Relaxed structures from a DFT study of Cl on N's site at the coherent twin boundary through the cations on (111) in TiN (Fm-3m)

They can include metastable forms and reference structures, such as a clean host or a free molecule. Learned potentials proposed many of the starting structures, and made any amorphous part.

A guest at one site (ClN125Ti126), relaxed in r2SCAN:
252
Lattice="8.9782 0 0 -4.4891 7.7754 0 0 0 34.3876" pbc="T T T"
Ti 1.489 0.86 1.125
Ti 4.489 0.874 1.12
Ti 7.489 0.86 1.125
Ti 0 3.456 1.107
Ti 3.002 3.451 1.12
Ti 5.977 3.451 1.12
Ti -1.497 6.048 1.107
Ti 1.497 6.048 1.107
Ti 4.489 6.056 1.125
N 0 1.73 2.339
N 2.999 1.732 2.334
N 5.979 1.732 2.334
N -1.497 4.319 2.325
N 1.497 4.319 2.325
N 4.489 4.312 2.334
N -2.991 6.91 2.339
N 0 6.912 2.325
N 2.991 6.91 2.339
Ti 2.995 0.018 3.536
Ti 5.984 0.018 3.536
Ti 1.513 2.584 3.536
Ti 7.465 2.584 3.536
Ti 3.008 5.173 3.536
Ti 5.971 5.173 3.536
Ti 0 0 3.576
Ti 4.489 2.592 3.582
Ti 0 5.184 3.599
N 0 3.505 4.741
N -1.454 6.023 4.741
N 1.454 6.023 4.741
N 1.5 0.866 4.803
N 4.489 0.862 4.805
N 7.478 0.866 4.803
N 2.991 3.457 4.805
N 5.987 3.457 4.805
N 4.489 6.043 4.803
Ti 0 1.941 5.876
Ti -2.808 6.805 5.876
Ti 2.808 6.805 5.876
Ti 2.983 1.722 6.036
Ti 5.995 1.722 6.036
Ti -1.504 4.315 6.032
Ti 1.504 4.315 6.032
Ti 4.489 4.331 6.036
Ti 0 6.92 6.032
Cl 0 0 7.236
N -1.488 2.589 7.238
N 1.488 2.589 7.238
N 4.489 2.592 7.23
N -2.991 5.192 7.238
N 0 5.184 7.228
N 2.991 5.192 7.238
N -1.503 7.769 7.238
N 1.503 7.769 7.238
Ti 4.489 0.874 8.54
Ti 0 3.456 8.535
Ti 3.002 3.451 8.54
Ti 5.976 3.451 8.54
Ti -1.496 6.047 8.535
Ti 1.496 6.047 8.535
Ti 1.625 0.938 8.668
Ti 7.353 0.938 8.668
Ti 4.489 5.899 8.668
N 0 5.184 9.834
N 0 0 9.86
N -1.505 2.611 9.862
N 1.505 2.611 9.862
N 4.489 2.592 9.862
N -2.981 5.167 9.862
N 2.981 5.167 9.862
N -1.476 7.773 9.862
N 1.476 7.773 9.862
Ti 0 1.718 11.038
Ti -1.501 4.317 11.028
Ti 1.501 4.317 11.028
Ti -3.001 6.916 11.038
Ti 0 6.917 11.028
Ti 3.001 6.916 11.038
Ti 3.006 1.735 11.06
Ti 5.973 1.735 11.06
Ti 4.489 4.305 11.06
N 1.498 0.865 12.263
N 4.489 0.861 12.269
N 7.481 0.865 12.263
N 0 3.457 12.257
N 2.99 3.457 12.269
N 5.988 3.457 12.269
N -1.496 6.047 12.257
N 1.496 6.047 12.257
N 4.489 6.046 12.263
Ti 0 0 13.497
Ti -1.496 2.595 13.5
Ti 1.496 2.595 13.5
Ti 4.489 2.592 13.499
Ti -2.99 5.182 13.5
Ti 0 5.184 13.499
Ti 2.99 5.182 13.5
Ti -1.494 7.774 13.5
Ti 1.494 7.774 13.5
N 0 1.728 14.707
N 2.992 1.727 14.708
N 5.986 1.727 14.708
N -1.496 4.32 14.708
N 1.496 4.32 14.708
N 4.489 4.32 14.708
N -2.993 6.912 14.707
N 0 6.911 14.708
N 2.993 6.912 14.707
Ti 1.495 0.863 15.922
Ti 4.489 0.863 15.92
Ti 7.483 0.863 15.922
Ti 0 3.457 15.915
Ti 2.992 3.456 15.92
Ti 5.986 3.456 15.92
Ti -1.496 6.047 15.915
Ti 1.496 6.047 15.915
Ti 4.489 6.049 15.922
N 0 0 17.142
N 2.993 -0.001 17.142
N 5.986 -0.001 17.142
N -1.496 2.592 17.142
N 1.496 2.592 17.142
N 4.489 2.592 17.142
N -2.992 5.184 17.142
N 0 5.184 17.142
N 2.992 5.184 17.142
Ti 0 1.727 18.364
Ti 2.993 1.728 18.366
Ti 5.985 1.728 18.366
Ti -1.497 4.319 18.366
Ti 1.497 4.319 18.366
Ti 4.489 4.319 18.366
Ti -2.993 6.912 18.364
Ti 0 6.912 18.366
Ti 2.993 6.912 18.364
N 1.497 0.864 19.576
N 4.489 0.864 19.577
N 7.481 0.864 19.576
N 0 3.456 19.576
N 2.993 3.456 19.577
N 5.985 3.456 19.577
N -1.496 6.047 19.576
N 1.496 6.047 19.576
N 4.489 6.047 19.576
Ti 0 0 20.785
Ti 2.992 -0.001 20.785
Ti 5.986 -0.001 20.785
Ti -1.496 2.592 20.785
Ti 1.496 2.592 20.785
Ti 4.489 2.592 20.784
Ti -2.992 5.184 20.785
Ti 0 5.184 20.786
Ti 2.992 5.184 20.785
N 0 1.728 22.022
N 2.993 1.728 22.021
N 5.985 1.728 22.021
N -1.497 4.32 22.021
N 1.497 4.32 22.021
N 4.489 4.32 22.021
N -2.993 6.911 22.022
N 0 6.912 22.021
N 2.993 6.911 22.022
Ti 1.496 0.864 23.239
Ti 4.489 0.864 23.241
Ti 7.482 0.864 23.239
Ti 0 3.455 23.24
Ti 2.993 3.456 23.241
Ti 5.986 3.456 23.241
Ti -1.497 6.048 23.24
Ti 1.497 6.048 23.24
Ti 4.489 6.048 23.239
N 0 0 24.422
N 2.992 0 24.422
N 5.986 0 24.422
N -1.496 2.592 24.422
N 1.496 2.592 24.422
N 4.489 2.592 24.423
N -2.993 5.184 24.422
N 0 5.184 24.422
N 2.993 5.184 24.422
Ti 0 1.728 25.712
Ti 2.993 1.728 25.712
Ti 5.986 1.728 25.712
Ti -1.496 4.32 25.711
Ti 1.496 4.32 25.711
Ti 4.489 4.32 25.712
Ti -2.992 6.911 25.712
Ti 0 6.911 25.711
Ti 2.992 6.911 25.712
N 0 0 27.004
N 2.993 0 27.003
N 5.985 0 27.003
N -1.497 2.592 27.003
N 1.497 2.592 27.003
N 4.489 2.592 27.004
N -2.992 5.183 27.003
N 0 5.184 27.004
N 2.992 5.183 27.003
Ti 1.497 0.865 28.191
Ti 4.489 0.865 28.194
Ti 7.481 0.865 28.191
Ti 0 3.454 28.192
Ti 2.994 3.455 28.194
Ti 5.984 3.455 28.194
Ti -1.498 6.048 28.192
Ti 1.498 6.048 28.192
Ti 4.489 6.046 28.191
N 0 1.728 29.408
N 2.992 1.727 29.407
N 5.987 1.727 29.407
N -1.495 4.32 29.406
N 1.495 4.32 29.406
N 4.489 4.321 29.407
N -2.993 6.912 29.408
N 0 6.91 29.406
N 2.993 6.912 29.408
Ti 0 0 30.636
Ti 2.995 0.002 30.639
Ti 5.983 0.002 30.639
Ti 1.5 2.593 30.639
Ti 4.489 2.592 30.631
Ti 7.479 2.593 30.639
Ti 0 5.184 30.643
Ti 2.993 5.18 30.639
Ti 5.985 5.18 30.639
N 1.495 0.863 31.852
N 4.489 0.864 31.854
N 7.483 0.863 31.852
N 0 3.454 31.851
N 2.993 3.456 31.854
N 5.985 3.456 31.854
N -1.498 6.049 31.851
N 1.498 6.049 31.851
N 4.489 6.049 31.852
Ti 0 1.73 33.067
Ti 2.99 1.727 33.067
Ti 5.988 1.727 33.067
Ti -1.491 4.323 33.069
Ti 1.491 4.323 33.069
Ti 4.489 4.322 33.067
Ti -2.991 6.91 33.067
Ti 0 6.905 33.069
Ti 2.991 6.91 33.067
N 0 0 34.284
N 2.994 0.003 34.289
N 5.985 0.003 34.289
N 1.5 2.591 34.289
N 4.489 2.592 34.279
N 7.479 2.591 34.289
N 0 5.184 34.286
N 2.995 5.181 34.289
N 5.983 5.181 34.289

A guest at one site (ClN125Ti126), relaxed in r2SCAN:
252
Lattice="8.9782 0 0 -4.4891 7.7754 0 0 0 34.3876" pbc="T T T"
Ti 4.492 0.888 1.093
Ti 7.479 0.888 1.093
Ti -0.022 3.446 1.093
Ti 3.015 3.446 1.093
Ti -1.515 6.033 1.093
Ti 1.496 6.048 1.144
Ti 4.508 6.033 1.093
Ti 1.496 0.864 1.159
Ti 5.985 3.456 1.153
N 5.985 1.726 2.348
N -1.495 4.321 2.348
N 4.488 4.321 2.348
N 1.496 4.37 2.294
N 0.043 6.886 2.294
N 2.949 6.886 2.294
N 0.002 1.727 2.359
N 2.991 1.727 2.359
N -2.993 6.914 2.359
Ti 1.496 2.811 3.445
Ti -1.307 7.666 3.445
Ti 4.299 7.666 3.445
Ti 5.985 0.017 3.586
Ti -1.483 2.584 3.573
Ti 4.476 2.584 3.573
Ti -2.993 5.199 3.573
Ti -0.015 5.175 3.586
Ti 3.007 5.175 3.586
Cl 1.496 0.864 4.814
N 4.473 0.868 4.826
N 7.498 0.868 4.826
N 0.005 3.44 4.826
N 2.988 3.44 4.826
N 5.985 3.456 4.816
N 1.496 6.048 4.817
N -1.508 6.06 4.826
N 4.501 6.06 4.826
Ti 5.985 1.705 6.02
Ti -1.477 4.331 6.02
Ti 1.496 4.31 6.043
Ti 4.469 4.331 6.02
Ti -0.008 6.916 6.043
Ti 3.001 6.916 6.043
Ti -0.179 1.831 6.219
Ti 3.171 1.831 6.219
Ti -2.993 6.705 6.219
N 0 0 7.243
N 2.993 0 7.243
N 1.496 2.592 7.243
N 0.002 5.185 7.248
N 2.991 5.185 7.248
N 1.496 7.774 7.248
N 4.542 2.623 7.301
N 7.428 2.623 7.301
N 5.985 5.122 7.301
Ti 1.496 0.864 8.533
Ti 5.985 3.456 8.544
Ti 1.496 6.048 8.537
Ti 4.496 0.846 8.575
Ti 7.475 0.846 8.575
Ti 0.012 3.471 8.575
Ti 2.981 3.471 8.575
Ti -1.477 6.05 8.575
Ti 4.47 6.05 8.575
N 0.002 0.001 9.847
N 2.99 0.001 9.847
N 1.496 2.589 9.847
N 0.003 5.185 9.845
N 2.99 5.185 9.845
N 1.496 7.772 9.845
N -1.493 2.59 9.861
N 4.485 2.59 9.861
N -2.993 5.188 9.861
Ti 0.003 1.726 11.039
Ti 2.99 1.726 11.039
Ti 5.985 1.736 11.045
Ti -1.503 4.316 11.045
Ti 1.496 4.328 11.041
Ti 4.496 4.316 11.045
Ti -2.993 6.915 11.039
Ti 0.007 6.907 11.041
Ti 2.986 6.907 11.041
N 1.496 0.864 12.256
N 4.487 0.863 12.254
N 7.484 0.863 12.254
N 0.001 3.454 12.254
N 2.991 3.454 12.254
N 5.985 3.456 12.262
N -1.497 6.049 12.254
N 1.496 6.048 12.258
N 4.489 6.049 12.254
Ti 0.001 0 13.491
Ti 2.992 0 13.491
Ti 5.985 -0.001 13.487
Ti 1.496 2.591 13.491
Ti 4.491 2.593 13.488
Ti 7.48 2.593 13.488
Ti 0.001 5.184 13.487
Ti 2.992 5.184 13.487
Ti 5.985 5.181 13.488
N -0.001 1.728 14.701
N 2.993 1.728 14.701
N 5.985 1.727 14.702
N -1.496 4.32 14.702
N 1.496 4.32 14.701
N 4.488 4.32 14.702
N -2.993 6.911 14.701
N 0 6.911 14.701
N 2.992 6.911 14.701
Ti 1.496 0.864 15.916
Ti 4.488 0.864 15.914
Ti 7.483 0.864 15.914
Ti 0.001 3.454 15.914
Ti 2.992 3.454 15.914
Ti 5.985 3.456 15.915
Ti -1.497 6.049 15.914
Ti 1.496 6.048 15.915
Ti 4.49 6.049 15.914
N 0 0 17.135
N 2.993 0 17.135
N 5.985 0 17.134
N -1.496 2.592 17.135
N 1.496 2.592 17.135
N 4.489 2.592 17.135
N -2.993 5.183 17.135
N 0 5.183 17.134
N 2.993 5.183 17.134
Ti -0.001 1.728 18.356
Ti 2.993 1.728 18.356
Ti 5.985 1.727 18.356
Ti -1.495 4.32 18.356
Ti 1.496 4.32 18.356
Ti 4.488 4.32 18.356
Ti -2.993 6.911 18.356
Ti 0 6.911 18.356
Ti 2.993 6.911 18.356
N 1.496 0.864 19.569
N 4.489 0.864 19.569
N 7.482 0.864 19.569
N 0 3.455 19.569
N 2.993 3.455 19.569
N 5.985 3.456 19.569
N -1.497 6.048 19.569
N 1.496 6.048 19.569
N 4.489 6.048 19.569
Ti 2.993 0 20.781
Ti 5.985 0.001 20.78
Ti 8.978 0 20.781
Ti -1.496 2.592 20.781
Ti 1.496 2.593 20.781
Ti 4.489 2.592 20.781
Ti -2.993 5.184 20.781
Ti -0.001 5.183 20.78
Ti 2.993 5.183 20.78
N 0 1.728 22.015
N 2.992 1.728 22.015
N 5.985 1.728 22.014
N -1.496 4.32 22.014
N 1.496 4.32 22.014
N 4.489 4.32 22.014
N -2.993 6.912 22.015
N 0 6.911 22.014
N 2.993 6.911 22.014
Ti 1.496 0.864 23.232
Ti 4.489 0.864 23.232
Ti 7.482 0.864 23.232
Ti 0 3.456 23.232
Ti 2.993 3.456 23.232
Ti 5.985 3.456 23.229
Ti -1.497 6.047 23.232
Ti 1.496 6.048 23.231
Ti 4.489 6.047 23.232
N 0 0 24.416
N 2.993 0 24.416
N 5.985 -0.001 24.416
N -1.497 2.592 24.417
N 1.496 2.592 24.416
N 4.49 2.592 24.417
N -2.993 5.183 24.417
N 0 5.184 24.416
N 2.992 5.184 24.416
Ti 0 1.728 25.707
Ti 2.992 1.728 25.707
Ti 5.985 1.728 25.707
Ti -1.496 4.32 25.707
Ti 1.496 4.319 25.708
Ti 4.489 4.32 25.707
Ti -2.993 6.912 25.707
Ti -0.001 6.912 25.708
Ti 2.993 6.912 25.708
N 0 0 26.999
N 2.993 0 26.999
N 5.985 0 26.997
N -1.496 2.592 26.998
N 1.496 2.592 26.999
N 4.489 2.592 26.998
N -2.993 5.184 26.998
N 0 5.184 26.997
N 2.992 5.184 26.997
Ti 1.496 0.864 28.179
Ti 4.491 0.865 28.185
Ti 7.48 0.865 28.185
Ti -0.002 3.457 28.185
Ti 2.995 3.457 28.185
Ti 5.985 3.456 28.18
Ti -1.496 6.045 28.185
Ti 1.496 6.048 28.182
Ti 4.489 6.045 28.185
N 0.002 1.726 29.4
N 2.99 1.726 29.4
N 5.985 1.728 29.4
N -1.497 4.32 29.4
N 1.496 4.318 29.4
N 4.489 4.32 29.4
N -2.993 6.914 29.4
N -0.002 6.912 29.4
N 2.994 6.912 29.4
Ti 2.994 -0.001 30.637
Ti 8.977 -0.001 30.637
Ti -1.495 2.591 30.631
Ti 1.496 2.593 30.637
Ti 4.488 2.591 30.631
Ti -2.993 5.185 30.631
Ti 0.004 5.186 30.635
Ti 2.989 5.186 30.635
Ti 1.496 7.771 30.635
N 1.496 0.864 31.84
N 4.49 0.867 31.848
N 7.481 0.867 31.848
N -0.003 3.455 31.848
N 2.996 3.455 31.848
N 5.985 3.456 31.84
N -1.499 6.045 31.848
N 1.496 6.048 31.842
N 4.491 6.045 31.848
Ti 1.496 4.322 33.048
Ti 0.002 6.91 33.048
Ti 2.991 6.91 33.048
Ti 0.01 1.722 33.065
Ti 2.982 1.722 33.065
Ti 5.985 1.733 33.063
Ti -1.501 4.317 33.063
Ti 4.494 4.317 33.063
Ti -2.993 6.923 33.065
N 0 0 34.287
N 2.993 0 34.287
N 1.496 2.592 34.287
N 4.497 2.596 34.278
N 7.474 2.596 34.278
N 0.001 5.184 34.273
N 2.992 5.184 34.273
N 5.985 5.175 34.278
N 1.496 7.774 34.273

A guest at one site (ClN125Ti126), relaxed in r2SCAN:
252
Lattice="8.9782 0 0 -4.4891 7.7754 0 0 0 34.3876" pbc="T T T"
Ti 1.316 0.76 0.987
Ti 4.669 0.76 0.987
Ti 2.993 3.664 0.987
Ti 7.482 0.876 1.146
Ti 0.013 3.448 1.144
Ti 5.972 3.448 1.144
Ti 1.486 6.041 1.146
Ti 4.5 6.041 1.146
Ti -1.496 6.063 1.144
N 0.011 1.728 2.366
Cl 2.993 1.728 2.376
N 5.975 1.728 2.366
N -1.496 4.32 2.372
N 1.502 4.311 2.366
N 4.484 4.311 2.366
N -2.988 6.921 2.366
N -0.005 6.921 2.366
N 2.993 6.911 2.369
Ti 0.017 0.01 3.592
Ti 5.969 0.01 3.592
Ti 7.482 2.577 3.594
Ti 0.013 5.191 3.594
Ti 2.993 5.164 3.592
Ti 5.973 5.191 3.594
Ti 1.306 2.702 3.737
Ti 4.68 2.702 3.737
Ti -1.496 7.555 3.737
N 1.496 0.864 4.838
N 4.489 0.864 4.838
N 7.482 0.865 4.844
N 2.993 3.456 4.838
N 1.495 6.047 4.844
N 4.49 6.047 4.844
N -0.04 3.479 4.894
N 6.026 3.479 4.894
N -1.496 6.001 4.894
Ti 2.993 1.728 6.033
Ti -1.496 4.32 6.035
Ti 2.993 6.911 6.034
Ti -0.005 1.713 6.1
Ti 5.991 1.713 6.1
Ti 1.507 4.332 6.1
Ti 4.479 4.332 6.1
Ti -3.009 6.914 6.1
Ti 0.016 6.914 6.1
N 2.993 -0.001 7.261
N 1.496 2.592 7.261
N 4.49 2.592 7.261
N 7.482 2.585 7.276
N 0.006 5.187 7.276
N 2.993 5.19 7.268
N 5.979 5.187 7.276
N 1.502 7.772 7.268
N 4.484 7.772 7.268
Ti 1.504 0.868 8.558
Ti 4.481 0.868 8.558
Ti 7.482 0.86 8.56
Ti 2.993 3.447 8.558
Ti -0.005 3.458 8.567
Ti 5.99 3.458 8.567
Ti -1.496 6.042 8.567
Ti 1.5 6.05 8.56
Ti 4.485 6.05 8.56
N 1.495 2.593 9.847
N 4.491 2.593 9.847
N -1.496 7.774 9.847
N 0 0 9.851
N 5.986 0 9.851
N 7.482 2.588 9.851
N 0.003 5.186 9.851
N 2.993 5.184 9.851
N 5.982 5.186 9.851
Ti 0 1.728 11.026
Ti 2.993 1.728 11.041
Ti 5.985 1.728 11.026
Ti -1.496 4.32 11.04
Ti 1.497 4.319 11.026
Ti 4.489 4.319 11.026
Ti -2.993 6.912 11.026
Ti 0 6.912 11.026
Ti 2.993 6.911 11.045
N 1.495 0.863 12.25
N 4.49 0.863 12.25
N 2.993 3.457 12.25
N 7.482 0.866 12.251
N 0.001 3.455 12.251
N 5.985 3.455 12.251
N -1.496 6.049 12.251
N 1.495 6.047 12.251
N 4.491 6.047 12.251
Ti 0.002 0.001 13.487
Ti 5.983 0.001 13.487
Ti 1.495 2.593 13.486
Ti 4.49 2.593 13.486
Ti 7.482 2.589 13.487
Ti 0.003 5.185 13.487
Ti 2.993 5.181 13.487
Ti 5.983 5.185 13.487
Ti -1.496 7.774 13.486
N 0 1.728 14.697
N 2.993 1.728 14.693
N 5.985 1.728 14.697
N -1.496 4.32 14.693
N 1.496 4.32 14.697
N 4.489 4.32 14.697
N -2.993 6.911 14.697
N 0 6.911 14.697
N 2.993 6.911 14.693
Ti 1.497 0.864 15.905
Ti 4.489 0.864 15.905
Ti 7.482 0.863 15.906
Ti -0.001 3.456 15.906
Ti 2.993 3.455 15.905
Ti 5.987 3.456 15.906
Ti -1.496 6.046 15.906
Ti 1.497 6.048 15.906
Ti 4.489 6.048 15.906
N 0 0 17.129
N 2.993 0.001 17.128
N 5.986 0 17.129
N -1.496 2.592 17.129
N 1.497 2.592 17.128
N 4.489 2.592 17.128
N -2.992 5.183 17.129
N -0.001 5.183 17.129
N 2.993 5.184 17.129
Ti 0 1.728 18.351
Ti 2.993 1.728 18.353
Ti 5.986 1.728 18.351
Ti -1.496 4.32 18.353
Ti 1.496 4.32 18.351
Ti 4.489 4.32 18.351
Ti -2.993 6.911 18.351
Ti 0 6.911 18.351
Ti 2.993 6.911 18.353
N 1.496 0.864 19.562
N 4.489 0.864 19.562
N 7.482 0.864 19.562
N 0 3.456 19.562
N 2.993 3.456 19.562
N 5.986 3.456 19.562
N -1.496 6.047 19.562
N 1.497 6.048 19.562
N 4.489 6.048 19.562
Ti 0.001 0 20.771
Ti 2.993 0 20.77
Ti 5.985 0 20.771
Ti -1.496 2.591 20.771
Ti 1.496 2.592 20.77
Ti 4.489 2.592 20.77
Ti -2.993 5.184 20.771
Ti 0 5.184 20.771
Ti 2.993 5.183 20.771
N 0 1.728 22.007
N 2.993 1.728 22.007
N 5.985 1.728 22.007
N -1.496 4.32 22.008
N 1.496 4.32 22.007
N 4.489 4.32 22.007
N -2.993 6.911 22.007
N 0 6.911 22.007
N 2.993 6.911 22.007
Ti 1.496 0.864 23.226
Ti 4.49 0.864 23.226
Ti 7.482 0.864 23.226
Ti 0.001 3.455 23.226
Ti 2.993 3.457 23.226
Ti 5.985 3.455 23.226
Ti -1.496 6.048 23.226
Ti 1.496 6.048 23.226
Ti 4.489 6.048 23.226
N 0.001 0.001 24.408
N 2.993 0 24.407
N 5.984 0.001 24.408
N -1.496 2.592 24.408
N 1.496 2.592 24.407
N 4.489 2.592 24.407
N -2.993 5.184 24.408
N 0 5.184 24.408
N 2.993 5.182 24.408
Ti -0.001 1.729 25.697
Ti 2.993 1.728 25.695
Ti 5.986 1.729 25.697
Ti -1.496 4.32 25.693
Ti 1.495 4.32 25.697
Ti 4.49 4.32 25.697
Ti -2.992 6.911 25.697
Ti 0 6.911 25.697
Ti 2.993 6.911 25.696
N 0.002 0.001 26.989
N 2.993 0.001 26.988
N 5.984 0.001 26.989
N -1.496 2.592 26.989
N 1.497 2.591 26.988
N 4.488 2.591 26.988
N -2.993 5.184 26.989
N 0 5.184 26.989
N 2.993 5.182 26.989
Ti 1.497 0.864 28.176
Ti 4.488 0.864 28.176
Ti 7.482 0.856 28.181
Ti 0 3.456 28.176
Ti 2.993 3.455 28.176
Ti 5.985 3.456 28.176
Ti -1.496 6.048 28.176
Ti 1.503 6.051 28.181
Ti 4.483 6.051 28.181
N 0 1.73 29.394
N 2.993 1.728 29.388
N 5.986 1.73 29.394
N -1.496 4.32 29.384
N 1.494 4.319 29.394
N 4.492 4.319 29.394
N -2.991 6.91 29.394
N -0.002 6.91 29.394
N 2.993 6.911 29.387
Ti 2.993 0.01 30.631
Ti -1.496 2.602 30.626
Ti 1.505 2.587 30.631
Ti 4.481 2.587 30.631
Ti -2.984 5.178 30.626
Ti -0.009 5.178 30.626
Ti 2.993 5.191 30.612
Ti 1.503 7.772 30.612
Ti 4.482 7.772 30.612
N 1.497 0.864 31.841
N 4.489 0.864 31.841
N 7.482 0.863 31.83
N -0.008 3.46 31.837
N 2.993 3.455 31.841
N 5.993 3.46 31.837
N -1.496 6.039 31.837
N 1.497 6.048 31.83
N 4.489 6.048 31.83
Ti -0.002 1.746 33.034
Ti 5.987 1.746 33.034
Ti 1.479 4.312 33.034
Ti 4.506 4.312 33.034
Ti -2.978 6.901 33.034
Ti -0.015 6.901 33.034
Ti 2.993 1.728 33.093
Ti -1.496 4.32 33.084
Ti 2.993 6.911 33.092
N 2.993 5.234 34.242
N 1.54 7.75 34.242
N 4.446 7.75 34.242
N 2.993 0.001 34.297
N -1.496 2.593 34.293
N 1.497 2.591 34.297
N 4.488 2.591 34.297
N -2.991 5.183 34.293
N -0.001 5.183 34.293
